Relaxed structures: P63/mmc Ti2GaC(0001) on Im-3m Cr(110)

6 cells of Ti2GaC(0001) on 4 of Cr(110), with [11-20] along [001]; the film is strained by +4.8% and −3.7% in the plane and −0.2% along its normal. The learned potential PET-MAD placed the film on the substrate, for up to three pairs of terminations. DFT then relaxed up to 6 Å on each side of the interface, with the rest of the substrate held and the rest of the film rigid, and the same atoms of each slab alone.

The interface (12 C, 48 Cr, 12 Ga and 24 Ti atoms), relaxed in r2SCAN+rVV10:
96
Lattice="2.9508 0 0 0 16.6921 0 0 0 38.4" pbc="T T F"
Cr 1.475 0 7.258
Cr 0 2.087 7.258
Cr 1.475 4.173 7.258
Cr 0 6.26 7.258
Cr 1.475 8.346 7.258
Cr 0 10.433 7.258
Cr 1.475 12.519 7.258
Cr 0 14.606 7.258
Cr 0 0 9.344
Cr 1.475 2.087 9.344
Cr 0 4.173 9.344
Cr 1.475 6.26 9.344
Cr 0 8.346 9.344
Cr 1.475 10.433 9.344
Cr 0 12.519 9.344
Cr 1.475 14.606 9.344
Cr 1.475 0 11.431
Cr 0 2.087 11.431
Cr 1.475 4.173 11.431
Cr 0 6.26 11.431
Cr 1.475 8.346 11.431
Cr 0 10.433 11.431
Cr 1.475 12.519 11.431
Cr 0 14.606 11.431
Cr 0.034 0.002 13.515
Cr 1.487 2.089 13.522
Cr 2.934 4.173 13.521
Cr 1.44 6.26 13.514
Cr 2.918 8.348 13.516
Cr 1.464 10.434 13.522
Cr 0.018 12.519 13.52
Cr 1.512 14.606 13.513
Cr 1.562 0 15.601
Cr 0.029 2.087 15.621
Cr 1.429 4.177 15.617
Cr 2.859 6.262 15.598
Cr 1.392 8.346 15.602
Cr 2.924 10.434 15.622
Cr 1.524 12.524 15.616
Cr 0.094 14.608 15.595
Cr 1.556 2.068 17.732
Cr 2.839 4.208 17.722
Cr 1.262 6.279 17.694
Cr 2.746 8.317 17.699
Cr 1.398 10.416 17.732
Cr 0.116 12.555 17.72
Cr 1.694 14.626 17.691
Cr 0.21 16.662 17.697
Ti 2.17 0.461 20.119
Ti 0.766 3.26 20.119
Ti 2.294 6.058 20.13
Ti 0.804 8.806 20.119
Ti 2.208 11.604 20.119
Ti 0.679 14.403 20.13
C 0.719 1.405 21.272
C 2.249 4.199 21.266
C 0.803 6.973 21.286
C 2.255 9.75 21.273
C 0.725 12.544 21.266
C 2.17 15.319 21.285
Ti 2.21 2.34 22.402
Ti 0.777 5.122 22.414
Ti 2.267 7.905 22.418
Ti 0.764 10.686 22.403
Ti 2.197 13.467 22.414
Ti 0.707 16.252 22.418
Ga 2.224 0.544 24.59
Ga 0.749 3.326 24.59
Ga 2.224 6.108 24.59
Ga 0.749 8.89 24.59
Ga 2.224 11.672 24.59
Ga 0.749 14.454 24.59
Ti 2.227 2.352 26.741
Ti 0.751 5.134 26.741
Ti 2.227 7.916 26.741
Ti 0.751 10.698 26.741
Ti 2.227 13.48 26.741
Ti 0.751 16.262 26.741
C 0.751 1.423 27.882
C 2.227 4.205 27.882
C 0.751 6.987 27.882
C 2.227 9.769 27.882
C 0.751 12.551 27.882
C 2.227 15.333 27.882
Ti 2.227 0.491 29.03
Ti 0.752 3.273 29.03
Ti 2.227 6.055 29.03
Ti 0.752 8.837 29.03
Ti 2.227 11.619 29.03
Ti 0.752 14.401 29.03
Ga 2.23 2.309 31.158
Ga 0.755 5.091 31.158
Ga 2.23 7.873 31.158
Ga 0.755 10.655 31.158
Ga 2.23 13.437 31.158
Ga 0.755 16.219 31.158

The strained slab of P63/mmc Ti2GaC(0001) alone (12 C, 12 Ga and 24 Ti atoms), relaxed in r2SCAN+rVV10:
48
Lattice="2.9508 0 0 0 16.6921 0 0 0 24" pbc="T T F"
Ti 2.224 0.476 6.488
Ti 0.749 3.257 6.488
Ti 2.224 6.04 6.488
Ti 0.749 8.822 6.488
Ti 2.224 11.604 6.488
Ti 0.749 14.386 6.488
C 0.749 1.404 7.599
C 2.224 4.187 7.598
C 0.749 6.969 7.598
C 2.224 9.751 7.598
C 0.749 12.533 7.598
C 2.224 15.315 7.598
Ti 2.224 2.334 8.761
Ti 0.749 5.116 8.761
Ti 2.224 7.898 8.761
Ti 0.749 10.68 8.761
Ti 2.224 13.462 8.761
Ti 0.749 16.244 8.761
Ga 2.223 0.538 10.929
Ga 0.747 3.32 10.929
Ga 2.223 6.102 10.929
Ga 0.747 8.884 10.929
Ga 2.223 11.666 10.929
Ga 0.747 14.448 10.929
Ti 2.225 2.346 13.08
Ti 0.75 5.128 13.08
Ti 2.225 7.91 13.08
Ti 0.75 10.692 13.08
Ti 2.225 13.474 13.08
Ti 0.75 16.256 13.08
C 0.75 1.417 14.221
C 2.225 4.199 14.221
C 0.75 6.981 14.221
C 2.225 9.763 14.221
C 0.75 12.545 14.221
C 2.225 15.327 14.221
Ti 2.226 0.485 15.369
Ti 0.75 3.267 15.369
Ti 2.226 6.049 15.369
Ti 0.75 8.831 15.369
Ti 2.226 11.613 15.369
Ti 0.75 14.395 15.369
Ga 2.229 2.303 17.497
Ga 0.753 5.085 17.497
Ga 2.229 7.867 17.497
Ga 0.753 10.649 17.497
Ga 2.229 13.431 17.497
Ga 0.753 16.213 17.497

The interface (12 C, 48 Cr, 12 Ga and 24 Ti atoms), relaxed in r2SCAN+rVV10:
96
Lattice="2.9508 0 0 0 16.6921 0 0 0 38.4" pbc="T T F"
Cr 1.475 0 7.388
Cr 0 2.087 7.388
Cr 1.475 4.173 7.388
Cr 0 6.26 7.388
Cr 1.475 8.346 7.388
Cr 0 10.433 7.388
Cr 1.475 12.519 7.388
Cr 0 14.606 7.388
Cr 0 0 9.475
Cr 1.475 2.087 9.475
Cr 0 4.173 9.475
Cr 1.475 6.26 9.475
Cr 0 8.346 9.475
Cr 1.475 10.433 9.475
Cr 0 12.519 9.475
Cr 1.475 14.606 9.475
Cr 1.475 0 11.561
Cr 0 2.087 11.561
Cr 1.475 4.173 11.561
Cr 0 6.26 11.561
Cr 1.475 8.346 11.561
Cr 0 10.433 11.561
Cr 1.475 12.519 11.561
Cr 0 14.606 11.561
Cr 1.476 6.253 13.638
Cr 0 8.348 13.628
Cr 1.476 10.44 13.632
Cr 0 12.525 13.641
Cr 1.475 14.611 13.648
Cr 0 0.008 13.659
Cr 1.475 2.09 13.667
Cr 0 4.167 13.658
Cr 1.475 0.009 15.75
Cr 0.001 6.261 15.706
Cr 1.476 8.352 15.688
Cr 0.001 10.438 15.71
Cr 1.476 12.524 15.729
Cr 0 14.606 15.732
Cr 0 2.097 15.787
Cr 1.476 4.172 15.77
Cr 1.476 10.41 17.734
Cr 1.476 6.309 17.756
Cr 0.001 8.338 17.765
Cr 0.001 12.515 17.825
Cr 1.475 14.616 17.815
Cr 0 16.668 17.834
Cr 1.475 2.086 17.911
Cr 0 4.238 17.874
Ga 0.001 6.271 19.926
Ga 1.478 8.92 19.898
Ga 1.475 0.212 20.012
Ga 2.95 2.808 20.041
Ga 1.478 11.695 19.956
Ga 0 14.227 20.002
Ti 1.473 7.458 22.144
Ti 2.949 10.299 22.065
Ti 1.474 1.959 22.189
Ti 2.949 4.724 22.173
Ti 1.474 13.161 22.168
Ti 2.949 15.9 22.183
C 1.474 9.371 23.249
C 2.949 1.044 23.335
C 1.473 3.813 23.3
C 2.949 6.586 23.32
C 2.949 12.168 23.265
C 1.474 14.974 23.328
Ti 1.473 5.657 24.436
Ti 2.949 8.454 24.395
Ti 1.474 11.222 24.386
Ti 2.949 14.017 24.447
Ti 1.474 0.111 24.461
Ti 2.949 2.891 24.453
Ga 1.474 1.91 26.613
Ga 2.949 4.692 26.613
Ga 1.474 7.474 26.613
Ga 2.949 10.256 26.613
Ga 1.474 13.038 26.613
Ga 2.949 15.82 26.613
Ti 1.472 0.101 28.767
Ti 2.947 2.883 28.767
Ti 1.472 5.665 28.767
Ti 2.947 8.447 28.767
Ti 1.472 11.229 28.767
Ti 2.947 14.011 28.767
C 2.947 1.033 29.911
C 1.472 3.815 29.911
C 2.947 6.597 29.911
C 1.472 9.379 29.911
C 2.947 12.161 29.911
C 1.472 14.943 29.911
Ti 1.472 1.961 31.042
Ti 2.947 4.743 31.042
Ti 1.472 7.525 31.042
Ti 2.947 10.307 31.042
Ti 1.472 13.089 31.042
Ti 2.947 15.871 31.042

The strained slab of P63/mmc Ti2GaC(0001) alone (12 C, 12 Ga and 24 Ti atoms), relaxed in r2SCAN+rVV10:
48
Lattice="2.9508 0 0 0 16.6921 0 0 0 24" pbc="T T F"
Ga 1.473 0.143 6.471
Ga 2.948 2.925 6.471
Ga 1.473 5.707 6.471
Ga 2.948 8.489 6.471
Ga 1.473 11.271 6.471
Ga 2.948 14.053 6.471
Ti 1.473 1.977 8.602
Ti 2.948 4.759 8.602
Ti 1.473 7.541 8.602
Ti 2.948 10.323 8.602
Ti 1.473 13.105 8.602
Ti 2.948 15.887 8.602
C 2.948 1.051 9.761
C 1.473 3.833 9.761
C 2.948 6.615 9.761
C 1.473 9.397 9.761
C 2.948 12.179 9.761
C 1.473 14.961 9.761
Ti 1.473 0.116 10.887
Ti 2.948 2.898 10.887
Ti 1.473 5.68 10.887
Ti 2.948 8.462 10.887
Ti 1.473 11.244 10.887
Ti 2.948 14.026 10.887
Ga 1.474 1.919 13.07
Ga 2.949 4.702 13.07
Ga 1.474 7.484 13.07
Ga 2.949 10.265 13.07
Ga 1.474 13.047 13.07
Ga 2.949 15.83 13.07
Ti 1.472 0.11 15.223
Ti 2.947 2.892 15.223
Ti 1.472 5.674 15.223
Ti 2.947 8.456 15.223
Ti 1.472 11.238 15.223
Ti 2.947 14.02 15.223
C 2.947 1.042 16.368
C 1.472 3.824 16.368
C 2.947 6.606 16.368
C 1.472 9.388 16.368
C 2.947 12.17 16.368
C 1.472 14.952 16.368
Ti 1.471 1.97 17.498
Ti 2.947 4.752 17.498
Ti 1.471 7.534 17.498
Ti 2.947 10.316 17.498
Ti 1.471 13.098 17.498
Ti 2.947 15.88 17.498
